Relaxed crystal structures

Eu4N2HBr (R-3m), relaxed in r2SCAN:
{"group": "R-3m", "cell": {"a": 3.705, "c": 39.97}, "sites": [["Eu", "6c", 0, 0, 0.1082], ["Eu", "6c", 0, 0, 0.374], ["N", "6c", 0, 0, 0.2578], ["H", "3a", 0, 0, 0], ["Br", "3b", 0, 0, 0.5]]}

Eu3HF5 (Imm2), relaxed in r2SCAN:
{"group": "Imm2", "cell": {"a": 4.09, "b": 12.268, "c": 5.784}, "sites": [["Eu", "2a", 0, 0, 0], ["Eu", "4d", 0, 0.3349, 0.0055], ["H", "2b", 0, 0.5, 0.2526], ["F", "2b", 0, 0.5, 0.7503], ["F", "4d", 0, 0.1663, 0.2537], ["F", "4d", 0, 0.1678, 0.7547]]}

Eu3(OH)F5 (Cm), relaxed in r2SCAN:
{"group": "Im", "cell": {"a": 4.082, "b": 12.583, "c": 5.855, "beta": 87.81}, "sites": [["Eu", "2a", 0, 0, 0.005], ["Eu", "4b", -0.0433, 0.3288, -0.0048], ["O", "2a", 0.4925, 0, 0.7421], ["H", "2a", 0.6867, 0, 0.6422], ["F", "2a", 0.4829, 0, 0.2566], ["F", "4b", -0.0265, 0.166, 0.2441], ["F", "4b", -0.0387, 0.1679, 0.7461]]}

Eu2HF3 (Pn-3m), relaxed in r2SCAN:
{"group": "Pn-3m", "origin": 2, "cell": {"a": 5.777}, "sites": [["Eu", "4b", 0, 0, 0], ["H", "2a", 0.25, 0.25, 0.25], ["F", "6d", 0.25, 0.75, 0.75]]}

Eu2HF3 (P21/m), relaxed in r2SCAN:
{"group": "P2_1/m", "cell": {"a": 6.327, "b": 3.787, "c": 7.37, "beta": 90.18}, "sites": [["Eu", "2e", 0.248, 0.25, 0.1169], ["Eu", "2e", 0.749, 0.25, 0.3851], ["F", "2e", 0.3628, 0.25, 0.4314], ["F", "2e", 0.8584, 0.25, 0.0707], ["H", "2e", 0.9709, 0.25, 0.6663], ["F", "2e", 0.4711, 0.25, 0.8334]]}

Eu3HF5 (Amm2), relaxed in r2SCAN:
{"group": "Amm2", "cell": {"a": 3.712, "b": 11.124, "c": 6.35}, "sites": [["Eu", "2b", 0.5, 0, 0], ["Eu", "4d", 0, 0.3334, 0.002], ["F", "2a", 0, 0, 0.2588], ["F", "4d", 0, 0.1291, 0.8756], ["H", "2b", 0.5, 0, 0.5911], ["F", "4e", 0.5, 0.295, 0.7091]]}

Eu2HF3 (Pmn21), relaxed in r2SCAN:
{"group": "Pmn2_1", "cell": {"a": 3.792, "b": 6.31, "c": 7.378}, "sites": [["Eu", "2a", 0, 0.9989, 0.116], ["Eu", "2a", 0, 0.4997, 0.3858], ["F", "2a", 0, 0.1091, 0.431], ["F", "2a", 0, 0.6113, 0.0708], ["H", "2a", 0, 0.7207, 0.6679], ["F", "2a", 0, 0.2208, 0.8329]]}

Eu2HClF2 (Pmn21), relaxed in r2SCAN:
{"group": "Pmn2_1", "cell": {"a": 3.941, "b": 6.903, "c": 7.598}, "sites": [["Eu", "2a", 0, 0.9798, 0.125], ["Eu", "2a", 0, 0.4491, 0.3758], ["F", "2a", 0, 0.099, 0.4369], ["F", "2a", 0, 0.6155, 0.064], ["H", "2a", 0, 0.7283, 0.6866], ["Cl", "2a", 0, 0.2381, 0.8338]]}

Eu2HF3 (P4/nmm), relaxed in r2SCAN:
{"group": "P4/nmm", "origin": 2, "cell": {"a": 4.072, "c": 11.565}, "sites": [["Eu", "2c", 0.25, 0.25, 0.1206], ["Eu", "2c", 0.25, 0.25, 0.6271], ["H", "2a", 0.75, 0.25, 0], ["F", "2b", 0.75, 0.25, 0.5], ["F", "4f", 0.75, 0.25, 0.2495]]}

Eu2HF3 (P-62m), relaxed in r2SCAN:
{"group": "P-62m", "cell": {"a": 6.376, "c": 7.461}, "sites": [["Eu", "1a", 0, 0, 0], ["Eu", "1b", 0, 0, 0.5], ["Eu", "4h", "1/3", "2/3", 0.2507], ["F", "6i", 0.2567, 0, 0.251], ["H", "3f", 0.5887, 0, 0], ["F", "3g", 0.5879, 0, 0.5]]}
